Relaxed structures: Fm-3m TiN(100) on Pm-3m RbAu(100)

4 cells of TiN(100) on 2 of RbAu(100), with [01-1] along [011]; the film is strained by −4.4% and −4.4% in the plane and +1.6% along its normal. The learned potential PET-MAD placed the film on the substrate, for up to three pairs of terminations. DFT then relaxed up to 6 Å on each side of the interface, with the rest of the substrate held and the rest of the film rigid, and the same atoms of each slab alone.

The interface (12 Au, 24 N, 12 Rb and 24 Ti atoms), relaxed in r2SCAN+rVV10:
72
Lattice="4.0465 4.0465 0 -4.0465 4.0465 0 0 0 50.4" pbc="T T F"
Au 2.018 2.019 6.83
Rb 0.005 4.049 8.488
Rb -0.001 8.09 8.491
Au 2.018 6.073 10.484
Au 2.018 2.022 10.565
Rb 0 0 12.511
Rb 0 4.046 12.511
Au -2.023 2.023 14.534
Au 2.023 2.023 14.534
Rb 0 0 16.557
Rb 0 4.046 16.557
Au -2.023 2.023 18.581
Au 2.023 2.023 18.581
Rb 0 0 20.604
Rb 0 4.046 20.604
Au -2.023 2.023 22.627
Au 2.023 2.023 22.627
Rb 0 0 24.65
Rb 0 4.046 24.65
Au -2.015 6.071 26.682
Au 2.01 6.076 26.792
Rb -0.005 0.016 28.565
Rb 0 4.042 28.565
Au 2.01 6.079 30.033
Ti -2.001 2.048 32.74
N 0.034 2.048 32.676
N -2 4.082 32.677
N 2.046 4.06 32.679
N 0.011 6.095 32.681
Ti 0.023 0.025 32.851
Ti 2.046 2.048 32.863
Ti 0.023 4.071 32.851
N 0.023 0.025 34.865
N -2 2.048 34.85
Ti 0.015 2.048 34.904
N 2.046 2.048 34.866
Ti -2.001 4.063 34.903
N 0.023 4.071 34.865
Ti 2.046 4.079 34.903
Ti 0.031 6.094 34.904
Ti 0.023 0.025 36.99
Ti -2 2.048 36.988
Ti 2.046 2.048 36.994
Ti 0.023 4.071 36.99
N 0.023 2.048 37.053
N -2 4.071 37.053
N 2.046 4.071 37.053
N 0.023 6.094 37.054
N 0.024 0.024 39.173
N -2 2.048 39.173
Ti 0.023 2.048 39.202
N 2.047 2.048 39.173
Ti -2 4.072 39.202
N 0.024 4.071 39.173
Ti 2.046 4.072 39.202
Ti 0.023 6.095 39.202
Ti 0.02 0.023 41.313
Ti -2.003 2.046 41.313
N 0.021 2.046 41.332
Ti 2.043 2.046 41.313
N -2.002 4.069 41.332
Ti 0.02 4.069 41.313
N 2.045 4.069 41.332
N 0.021 6.092 41.332
Ti 0.022 2.046 43.355
Ti -2.001 4.07 43.355
Ti 2.045 4.07 43.355
Ti 0.022 6.093 43.355
N 0.022 0.025 43.59
N -2.001 2.048 43.59
N 2.046 2.048 43.59
N 0.022 4.071 43.59

The slab of Pm-3m RbAu(100) alone (12 Au and 12 Rb atoms), relaxed in r2SCAN+rVV10:
24
Lattice="4.0465 4.0465 0 -4.0465 4.0465 0 0 0 38.4" pbc="T T F"
Au 2.018 2.019 7.463
Rb 0.005 4.049 9.121
Rb -0.001 8.09 9.124
Au 2.018 6.073 11.117
Au 2.018 2.022 11.197
Rb 0 0 13.143
Rb 0 4.046 13.143
Au -2.023 2.023 15.167
Au 2.023 2.023 15.167
Rb 0 0 17.19
Rb 0 4.046 17.19
Au -2.023 2.023 19.213
Au 2.023 2.023 19.213
Rb 0 0 21.237
Rb 0 4.046 21.237
Au -2.023 2.023 23.26
Au 2.023 2.023 23.26
Rb 0 0 25.283
Rb 0 4.046 25.283
Au 2.009 6.079 27.204
Au -2.021 6.061 27.307
Rb -0.001 4.046 29.282
Rb 4.029 4.058 29.272
Au 2.007 6.085 30.937

The strained slab of Fm-3m TiN(100) alone (24 N and 24 Ti atoms), relaxed in r2SCAN+rVV10:
48
Lattice="4.0465 4.0465 0 -4.0465 4.0465 0 0 0 24" pbc="T T F"
N 0.025 2.048 6.537
N -1.999 4.071 6.537
N 2.048 4.071 6.537
N 0.025 6.094 6.537
Ti 0.025 0.024 6.746
Ti -1.998 2.048 6.746
Ti 2.048 2.048 6.746
Ti 0.025 4.071 6.746
N 0.025 0.025 8.754
N -1.998 2.048 8.753
Ti 0.025 2.048 8.795
N 2.048 2.048 8.753
Ti -1.998 4.071 8.795
N 0.025 4.071 8.754
Ti 2.048 4.071 8.795
Ti 0.025 6.094 8.795
Ti 0.025 0.024 10.874
Ti -1.998 2.048 10.873
N 0.025 2.048 10.943
Ti 2.048 2.048 10.873
N -1.998 4.071 10.943
Ti 0.025 4.071 10.874
N 2.048 4.071 10.943
N 0.025 6.094 10.943
N -1.998 2.047 13.061
Ti 0.025 2.048 13.091
N -4.021 4.071 13.061
Ti -1.999 4.071 13.091
N 0.025 4.071 13.061
Ti 2.048 4.071 13.091
N -1.998 6.094 13.061
Ti 0.025 6.095 13.091
Ti 0.022 0.022 15.201
Ti -2.001 2.046 15.201
N 0.023 2.046 15.221
Ti 2.045 2.046 15.201
N -2 4.069 15.221
Ti 0.022 4.069 15.201
N 2.046 4.069 15.221
N 0.023 6.092 15.221
Ti 0.024 2.046 17.244
Ti -2 4.069 17.244
Ti 2.047 4.069 17.244
Ti 0.024 6.093 17.244
N 0.024 0.025 17.479
N -1.999 2.048 17.479
N 2.047 2.048 17.479
N 0.024 4.071 17.479

The interface (12 Au, 24 N, 12 Rb and 24 Ti atoms), relaxed in r2SCAN+rVV10:
72
Lattice="4.0465 4.0465 0 -4.0465 4.0465 0 0 0 50.4" pbc="T T F"
Rb 0.006 8.079 6.654
Au -2.017 2.019 8.436
Au 2.012 2.031 8.437
Rb -0.004 4.046 10.334
Rb 0 8.088 10.474
Au -2.023 2.023 12.405
Au 2.023 2.023 12.405
Rb 0 0 14.429
Rb 0 4.046 14.429
Au -2.023 2.023 16.452
Au 2.023 2.023 16.452
Rb 0 0 18.475
Rb 0 4.046 18.475
Au -2.023 2.023 20.498
Au 2.023 2.023 20.498
Rb 0 0 22.522
Rb 0 4.046 22.522
Au -2.023 2.023 24.545
Au 2.023 2.023 24.545
Rb 0.003 4.049 26.416
Rb 4.028 4.037 26.662
Au -2.01 2.053 28.5
Au -2.047 6.038 28.501
Rb 0.029 4.066 30.031
N -0.039 2.008 32.817
N -2.057 4.026 32.817
N 1.978 4.026 32.814
N -0.039 6.043 32.815
Ti 1.984 2.002 33.01
Ti 4.007 4.026 32.989
Ti 1.984 6.05 33.01
Ti -0.04 4.025 33.088
N 1.984 2.002 35.027
N 4.007 4.026 35.014
N 1.983 6.049 35.028
Ti -0.04 1.999 35.07
Ti -2.067 4.026 35.069
N -0.04 4.026 35.071
Ti 1.987 4.026 35.068
Ti -0.04 6.052 35.069
N -0.04 2.001 37.218
Ti 1.983 2.002 37.154
N -2.064 4.025 37.218
Ti -0.04 4.025 37.16
N 1.984 4.025 37.218
Ti 4.006 4.025 37.151
N -0.04 6.049 37.218
Ti 1.983 6.048 37.154
N 1.984 2.002 39.337
N -0.039 4.025 39.337
N 4.007 4.025 39.337
N 1.984 6.048 39.337
Ti -0.04 2.003 39.367
Ti -2.063 4.026 39.367
Ti 1.983 4.026 39.367
Ti -0.04 6.049 39.367
N -0.041 2 41.496
Ti 1.98 2 41.477
N -2.065 4.023 41.496
Ti -0.043 4.023 41.477
N 1.982 4.023 41.496
Ti 4.004 4.023 41.477
N -0.041 6.047 41.496
Ti 1.98 6.047 41.477
Ti -0.041 2.001 43.52
Ti -2.064 4.024 43.52
Ti 1.982 4.024 43.52
Ti -0.041 6.047 43.52
N 1.983 2.002 43.754
N -0.04 4.026 43.754
N 4.006 4.026 43.754
N 1.983 6.049 43.754

The slab of Pm-3m RbAu(100) alone (12 Au and 12 Rb atoms), relaxed in r2SCAN+rVV10:
24
Lattice="4.0465 4.0465 0 -4.0465 4.0465 0 0 0 38.4" pbc="T T F"
Rb 0.006 8.079 7.387
Au -2.017 2.019 9.169
Au 2.012 2.031 9.17
Rb -0.004 4.046 11.068
Rb 0 8.088 11.207
Au -2.023 2.023 13.138
Au 2.023 2.023 13.138
Rb 0 0 15.162
Rb 0 4.046 15.162
Au -2.023 2.023 17.185
Au 2.023 2.023 17.185
Rb 0 0 19.208
Rb 0 4.046 19.208
Au -2.023 2.023 21.231
Au 2.023 2.023 21.231
Rb 0 0 23.255
Rb 0 4.046 23.255
Au -2.023 2.023 25.278
Au 2.023 2.023 25.278
Rb 0.007 4.049 27.179
Rb 4.035 4.04 27.375
Au -2.009 2.051 29.238
Au -2.032 6.045 29.236
Rb 0.033 4.06 30.941
